Relaxed surfaces of SrCrTeO6 (P312)

Miller indices refer to the conventional cell with roughly a = 5.2 Å, c = 5.5 Å. A slab's termination, or an adsorbate's site, needn't be the most stable one. Unless it was free, the lattice is the bulk crystal's, which may come from another functional.

A (2-1-11) slab (8 Cr, 48 O, 8 Sr and 8 Te atoms), relaxed in r2SCAN with the first 34 atoms held:
72
Lattice="8.9314 0 0 0 11.9884 0 0 0 24.5411" pbc="T T F"
O 2.701 0.084 10.677
O 6.162 0.083 10.727
O 1.697 6.078 10.727
O 7.167 6.078 10.677
Te 5.953 4.585 11.131
Cr 3.02 4.685 11.07
O 4.438 5.857 11.06
Te 1.487 10.579 11.131
Cr 7.486 10.679 11.07
O 8.904 11.851 11.06
O 4.469 3.386 11.205
O 0.004 9.38 11.205
O 1.711 3.276 11.546
O 7.264 3.263 11.544
O 2.799 9.258 11.544
O 6.177 9.27 11.546
Sr 4.45 1.107 12.271
Sr 8.916 7.102 12.271
O 2.799 4.946 12.997
O 6.177 4.933 12.995
O 1.711 10.927 12.995
O 7.264 10.94 12.997
O 0.004 4.823 13.336
O 4.469 10.818 13.336
Te 1.487 3.624 13.41
Te 5.953 9.618 13.41
O 8.904 2.352 13.481
Cr 7.486 3.524 13.471
O 4.438 8.347 13.481
Cr 3.02 9.518 13.471
O 6.162 2.132 13.814
O 1.697 8.126 13.814
O 2.701 2.131 13.864
O 7.167 8.125 13.864
O 6.577 6.487 7.846
O 2.022 0.703 7.974
O 6.751 1.274 8.034
O 2.722 7.041 8.124
Sr 4.596 3.141 8.184
O 4.415 10.707 8.424
O 0.01 4.684 8.475
Cr 7.525 5.83 8.903
Te 1.519 5.922 8.885
Cr 2.933 11.799 8.911
Te 5.931 11.861 8.893
O 8.881 7.046 9.003
O 7.155 10.463 9.03
O 4.354 1.031 9.105
O 2.693 4.388 9.054
O 6.371 4.283 9.248
O 1.966 10.304 9.242
Sr 4.379 8.258 10.026
Sr 8.897 2.15 10.114
Sr 4.432 6.059 14.427
Sr 8.844 11.94 14.515
O 1.905 3.926 15.293
O 6.431 9.894 15.299
O 8.82 7.178 15.436
O 4.415 1.163 15.538
O 7.158 3.821 15.487
O 2.689 9.734 15.511
Cr 3.06 2.379 15.638
Te 1.466 8.337 15.648
Cr 7.398 8.399 15.63
Te 5.985 2.287 15.656
O 4.476 3.525 16.066
O 8.881 9.49 16.117
O 7.188 1.168 16.417
Sr 0.131 5.068 16.357
O 2.285 6.935 16.507
O 6.488 7.506 16.567
O 2.111 1.722 16.695

A (2-1-11) slab (8 Cr, 48 O, 8 Sr and 8 Te atoms), relaxed in r2SCAN with the first 37 atoms held:
72
Lattice="8.9314 0 0 0 11.9884 0 0 0 24.5411" pbc="T T F"
O 6.577 6.487 6.596
O 2.022 0.703 6.724
O 6.751 1.274 6.784
Sr 4.596 3.141 6.934
O 2.722 7.041 6.874
O 0.01 4.684 7.225
O 4.415 10.707 7.174
Te 1.519 5.922 7.635
Te 5.931 11.861 7.643
Cr 7.525 5.83 7.653
Cr 2.933 11.799 7.661
O 2.693 4.388 7.804
O 8.881 7.046 7.753
O 7.155 10.463 7.78
O 4.354 1.031 7.855
O 6.371 4.283 7.998
O 1.966 10.304 7.992
Sr 4.379 8.258 8.776
Sr 8.897 2.15 8.864
O 2.701 0.084 9.427
O 7.167 6.078 9.427
O 6.162 0.083 9.477
O 1.697 6.078 9.477
Cr 3.02 4.685 9.82
O 4.438 5.857 9.81
Cr 7.486 10.679 9.82
O 8.904 11.851 9.81
Te 5.953 4.585 9.881
Te 1.487 10.579 9.881
O 4.469 3.386 9.955
O 0.004 9.38 9.955
O 1.711 3.276 10.296
O 7.264 3.263 10.294
O 2.799 9.258 10.294
O 6.177 9.27 10.296
Sr 4.45 1.107 11.021
Sr 8.916 7.102 11.021
O 2.916 4.861 11.783
O 6.169 4.981 11.754
O 7.309 10.929 11.775
O 1.653 10.966 11.76
Te 5.936 9.637 12.148
O 4.495 10.86 12.062
Te 1.578 3.546 12.174
Cr 7.513 3.604 12.219
Cr 2.995 9.598 12.232
O 0.156 4.846 12.288
O 0.104 2.335 12.447
O 4.513 8.358 12.439
O 6.196 2.186 12.498
O 1.698 8.109 12.482
O 2.767 2.032 12.634
O 7.14 8.083 12.567
Sr 4.446 6.054 13.311
Sr 8.858 11.886 13.38
O 6.452 9.876 14.031
O 2.07 3.849 14.067
O 8.817 7.14 14.144
O 4.517 1.104 14.239
O 7.15 3.851 14.212
O 2.591 9.781 14.221
Te 1.442 8.312 14.32
Cr 7.373 8.348 14.321
Cr 3.127 2.291 14.405
Te 6.04 2.276 14.355
O 8.86 9.439 14.834
O 4.543 3.441 14.88
Sr 0.215 5.001 14.987
O 7.269 1.184 15.114
O 2.338 6.928 15.132
O 6.436 7.435 15.218
O 2.189 1.583 15.437

A (2-1-11) slab with OH added as an adsorbate (8 Cr, 1 H, 49 O, 8 Sr and 8 Te atoms, net moment 0.4 μB), relaxed in r2SCAN with the first 37 atoms held:
74
Lattice="8.9314 0 0 0 11.9884 0 0 0 24.5411" pbc="T T F"
O 6.577 6.487 6.596
O 2.022 0.703 6.724
O 6.751 1.274 6.784
Sr 4.596 3.141 6.934
O 2.722 7.041 6.874
O 0.01 4.684 7.225
O 4.415 10.707 7.174
Te 1.519 5.922 7.635
Te 5.931 11.861 7.643
Cr 7.525 5.83 7.653
Cr 2.933 11.799 7.661
O 2.693 4.388 7.804
O 8.881 7.046 7.753
O 7.155 10.463 7.78
O 4.354 1.031 7.855
O 6.371 4.283 7.998
O 1.966 10.304 7.992
Sr 4.379 8.258 8.776
Sr 8.897 2.15 8.864
O 2.701 0.084 9.427
O 7.167 6.078 9.427
O 6.162 0.083 9.477
O 1.697 6.078 9.477
Cr 3.02 4.685 9.82
O 4.438 5.857 9.81
Cr 7.486 10.679 9.82
O 8.904 11.851 9.81
Te 5.953 4.585 9.881
Te 1.487 10.579 9.881
O 4.469 3.386 9.955
O 0.004 9.38 9.955
O 1.711 3.276 10.296
O 7.264 3.263 10.294
O 2.799 9.258 10.294
O 6.177 9.27 10.296
Sr 4.45 1.107 11.021
Sr 8.916 7.102 11.021
O 2.886 4.893 11.746
O 1.673 10.969 11.745
O 6.219 4.993 11.759
O 7.303 10.926 11.75
O 4.5 10.857 12.063
Te 1.535 3.581 12.165
Cr 7.434 3.587 12.244
O 0.085 4.841 12.197
Cr 3.008 9.599 12.226
Te 5.942 9.627 12.157
O 0.05 2.368 12.367
O 4.511 8.358 12.434
O 1.718 8.11 12.472
O 6.218 2.279 12.586
O 7.151 8.081 12.557
O 2.721 2.073 12.666
Sr 8.861 11.929 13.345
Sr 4.364 6.006 13.382
O 1.977 3.978 14.009
O 6.458 9.861 14.028
O 8.845 7.13 14.131
O 7.245 3.9 14.17
O 2.587 9.805 14.178
Te 1.452 8.322 14.311
Cr 7.396 8.338 14.317
O 4.547 1.262 14.374
Cr 3.186 2.483 14.41
O 4.548 3.679 14.549
Te 6.109 2.375 14.58
O 7.394 1.102 14.826
O 8.872 9.434 14.833
Sr 0.191 5.016 15.121
O 2.374 6.981 15.155
O 6.477 7.434 15.232
O 2.335 1.993 15.632
O 6.097 2.768 16.488
H 6.588 2.028 16.874

A (2-1-11) slab (8 Cr, 48 O, 8 Sr and 8 Te atoms, net moment 0.7 μB), relaxed in r2SCAN with the first 37 atoms held:
72
Lattice="8.9314 0 0 0 11.9884 0 0 0 24.5411" pbc="T T F"
O 6.577 6.487 6.596
O 2.022 0.703 6.724
O 6.751 1.274 6.784
Sr 4.596 3.141 6.934
O 2.722 7.041 6.874
O 0.01 4.684 7.225
O 4.415 10.707 7.174
Te 1.519 5.922 7.635
Te 5.931 11.861 7.643
Cr 7.525 5.83 7.653
Cr 2.933 11.799 7.661
O 2.693 4.388 7.804
O 8.881 7.046 7.753
O 7.155 10.463 7.78
O 4.354 1.031 7.855
O 6.371 4.283 7.998
O 1.966 10.304 7.992
Sr 4.379 8.258 8.776
Sr 8.897 2.15 8.864
O 2.701 0.084 9.427
O 7.167 6.078 9.427
O 6.162 0.083 9.477
O 1.697 6.078 9.477
Cr 3.02 4.685 9.82
O 4.438 5.857 9.81
Cr 7.486 10.679 9.82
O 8.904 11.851 9.81
Te 5.953 4.585 9.881
Te 1.487 10.579 9.881
O 4.469 3.386 9.955
O 0.004 9.38 9.955
O 1.711 3.276 10.296
O 7.264 3.263 10.294
O 2.799 9.258 10.294
O 6.177 9.27 10.296
Sr 4.45 1.107 11.021
Sr 8.916 7.102 11.021
O 2.857 4.932 11.723
O 1.698 10.973 11.738
O 6.174 4.965 11.768
O 7.317 10.921 11.758
O 0.032 4.836 12.044
O 4.511 10.858 12.073
Te 1.506 3.612 12.152
Cr 3.023 9.598 12.223
Te 5.957 9.625 12.161
O 0.048 2.356 12.324
Cr 7.455 3.581 12.259
O 4.511 8.363 12.428
O 1.748 8.098 12.474
O 7.147 8.072 12.557
O 2.745 2.185 12.678
O 6.212 2.218 12.717
Sr 4.334 6.01 13.331
Sr 0.018 11.955 13.305
O 1.829 4.068 13.957
O 6.449 9.846 14.035
O 8.859 7.123 14.111
O 7.394 3.899 14.193
O 2.577 9.823 14.155
Te 1.452 8.329 14.308
Cr 7.405 8.328 14.319
O 4.303 1.322 14.451
Cr 3.184 2.571 14.476
Te 6.284 2.316 14.661
O 4.254 3.811 14.772
O 8.871 9.43 14.831
O 7.594 1.07 14.919
O 2.363 7.025 15.216
Sr 0.263 5.071 15.26
O 6.51 7.425 15.258
O 2.202 2.241 15.678

A (2-1-11) slab (8 Cr, 48 O, 8 Sr and 8 Te atoms), relaxed in HSE06+D4 with the first 37 atoms held:
72
Lattice="8.9314 0 0 0 11.9884 0 0 0 24.5411" pbc="T T F"
O 6.577 6.487 6.596
O 2.022 0.703 6.724
O 6.751 1.274 6.784
Sr 4.596 3.141 6.934
O 2.722 7.041 6.874
O 0.01 4.684 7.225
O 4.415 10.707 7.174
Te 1.519 5.922 7.635
Te 5.931 11.861 7.643
Cr 7.525 5.83 7.653
Cr 2.933 11.799 7.661
O 2.693 4.388 7.804
O 8.881 7.046 7.753
O 7.155 10.463 7.78
O 4.354 1.031 7.855
O 6.371 4.283 7.998
O 1.966 10.304 7.992
Sr 4.379 8.258 8.776
Sr 8.897 2.15 8.864
O 2.701 0.084 9.427
O 7.167 6.078 9.427
O 6.162 0.083 9.477
O 1.697 6.078 9.477
Cr 3.02 4.685 9.82
O 4.438 5.857 9.81
Cr 7.486 10.679 9.82
O 8.904 11.851 9.81
Te 5.953 4.585 9.881
Te 1.487 10.579 9.881
O 4.469 3.386 9.955
O 0.004 9.38 9.955
O 1.711 3.276 10.296
O 7.264 3.263 10.294
O 2.799 9.258 10.294
O 6.177 9.27 10.296
Sr 4.45 1.107 11.021
Sr 8.916 7.102 11.021
O 6.158 4.975 11.741
O 1.656 10.962 11.742
O 2.905 4.837 11.823
O 7.3 10.916 11.776
O 4.505 10.852 12.039
Te 5.934 9.638 12.129
Te 1.577 3.521 12.181
Cr 7.5 3.588 12.224
Cr 3.001 9.601 12.215
O 0.166 4.819 12.297
O 0.114 2.317 12.432
O 4.523 8.367 12.421
O 6.184 2.175 12.503
O 1.699 8.109 12.453
O 7.138 8.091 12.529
O 2.767 2.025 12.612
Sr 4.418 6.103 13.322
Sr 8.853 11.865 13.344
O 6.437 9.845 13.998
O 2.034 3.785 14.075
O 8.815 7.136 14.096
O 4.51 1.079 14.197
O 7.136 3.803 14.243
O 2.57 9.76 14.204
Te 6.015 2.244 14.35
Te 1.422 8.311 14.271
Cr 7.368 8.333 14.269
Cr 3.118 2.246 14.38
O 8.854 9.417 14.779
O 4.533 3.378 14.889
Sr 0.222 5.01 14.967
O 7.219 1.146 15.11
O 2.308 6.945 15.101
O 6.442 7.421 15.146
O 2.201 1.509 15.379
